Relaxed structures from a DFT study of the aqueous cleavage of the Ga-O bond of [Ga(OH)3-OSi(OH)3]⁻ (a cluster model of a silicate of Ga) by HF with H3O⁺; 3 further explicit waters, its parts already together

They can include metastable forms and fragments. Learned potentials proposed many of the starting structures.

The reactants' complex (1 F, 1 Ga, 16 H, 11 O and 1 Si atoms, singlet), relaxed in B3LYP-D4 in a continuum of water:
30
pbc="F F F"
O -2.94 3.202 1.537
Si -2.071 1.865 1.139
O -3.199 0.852 0.546
O -1.35 1.235 2.498
O -0.878 2.199 0.119
Ga 0.442 1.51 -0.918
O -0.262 -0.023 -1.838
O 1.807 0.855 0.246
O 1.308 2.618 -2.071
F -2.178 -1.11 -0.754
O -0.344 -2.522 0.452
O 0.712 -0.565 2.074
O 3.489 -0.663 -1.029
O 1.313 -2.163 -1.678
H -2.479 3.931 1.978
H -2.858 0.053 0.048
H -1.929 0.989 3.236
H -1.106 -0.454 -1.408
H 2.52 0.299 -0.216
H 0.727 2.944 -2.775
H -1.133 -2.069 0.048
H 0.316 -1.319 1.572
H -0.664 -3.365 0.807
H 0.787 -2.484 -0.901
H 1.417 0.276 1.003
H -0.047 0.015 2.311
H 2.823 -1.343 -1.293
H 4.124 -1.123 -0.46
H 0.39 -0.779 -1.92
H 1.263 -2.86 -2.35

The products' complex (1 F, 1 Ga, 16 H, 11 O and 1 Si atoms, singlet), relaxed in B3LYP-D4 in a continuum of water:
30
pbc="F F F"
O 0.86 2.185 1.963
Si 1.99 1.83 0.847
O 1.568 2.33 -0.651
O 3.415 2.516 1.263
O 2.219 0.198 0.851
Ga -0.457 -0.855 -1.478
O -0.632 0.982 -1.469
O -1.897 -1.928 -1.822
O 0.093 -1.307 0.307
F 1.015 -1.329 -2.461
O -3.666 -2.138 0.214
O -1.608 1.667 1.051
O -1.932 -0.992 1.891
O 3.411 -0.902 -1.245
H -0.09 2.027 1.692
H 0.766 1.891 -1.042
H 3.471 3.48 1.338
H -1.088 1.33 -2.251
H -2.324 -1.721 -2.668
H 0.882 -0.773 0.621
H 2.761 -0.182 0.098
H -3.836 -3.081 0.361
H -3.057 -2.101 -0.57
H -2.649 -1.467 1.383
H -1.819 0.788 1.431
H -1.378 1.472 0.113
H -0.647 -1.21 0.998
H -1.92 -1.367 2.785
H 3.947 -0.285 -1.767
H 2.603 -1.06 -1.782

An intermediate (1 F, 1 Ga, 16 H, 11 O and 1 Si atoms, singlet), relaxed in B3LYP-D4 in a continuum of water:
30
pbc="F F F"
O 1.759 -1.797 1.575
Si 0.733 -0.519 1.34
O 0.378 0.093 2.816
O 1.611 0.614 0.528
O -0.571 -0.977 0.527
Ga -1.731 -0.324 -0.749
O -0.577 -1.061 -2.343
O -1.625 1.393 -1.447
O -3.009 0.349 0.756
F -3.048 -1.481 -1.276
O 1.983 -0.41 -1.982
O 3.202 -2.473 -0.742
O -1.584 1.961 2.324
O -0.139 2.88 0.259
H 1.407 -2.59 2.007
H -0.343 0.766 2.825
H 1.805 0.397 -0.416
H 0.395 -0.837 -2.264
H -1.199 1.39 -2.317
H -2.561 0.986 1.384
H -3.796 0.807 0.421
H -0.626 -2.026 -2.432
H 2.49 -0.007 -2.703
H 2.503 -1.2 -1.674
H 2.735 -2.342 0.114
H 2.935 -3.355 -1.042
H -1.076 2.468 1.631
H -1.975 2.612 2.925
H 0.62 2.273 0.376
H -0.695 2.407 -0.418

An intermediate (1 F, 1 Ga, 16 H, 11 O and 1 Si atoms, singlet), relaxed in B3LYP-D4 in a continuum of water:
30
pbc="F F F"
O -1.833 3.146 0.632
Si -1.91 1.529 0.407
O -2.735 0.782 1.59
O -2.565 1.384 -1.07
O -0.384 0.852 0.426
Ga 0.253 -0.997 1.021
O -1.052 -1.051 2.335
O 1.077 -2.885 1.642
O -2.189 -1.072 -2.056
F 1.886 -0.315 1.527
O 1.401 -0.338 -2.666
O 3.411 1.659 0.524
O 1.263 1.916 -1.159
O 0.075 -1.67 -0.702
H -1.579 3.48 1.504
H -2.236 0.01 1.996
H -2.478 0.487 -1.501
H -1.249 -1.949 2.637
H 1.459 -2.867 2.536
H -1.357 -1.342 -1.583
H -1.954 -1.067 -2.997
H 0.908 -0.86 -1.982
H 3.507 2.366 1.181
H 0.828 -0.336 -3.447
H 2.908 0.949 0.982
H 0.445 -3.625 1.647
H 2.101 1.94 -0.635
H 1.38 1.177 -1.81
H 0.305 1.305 -0.22
H 0.314 -2.607 -0.759
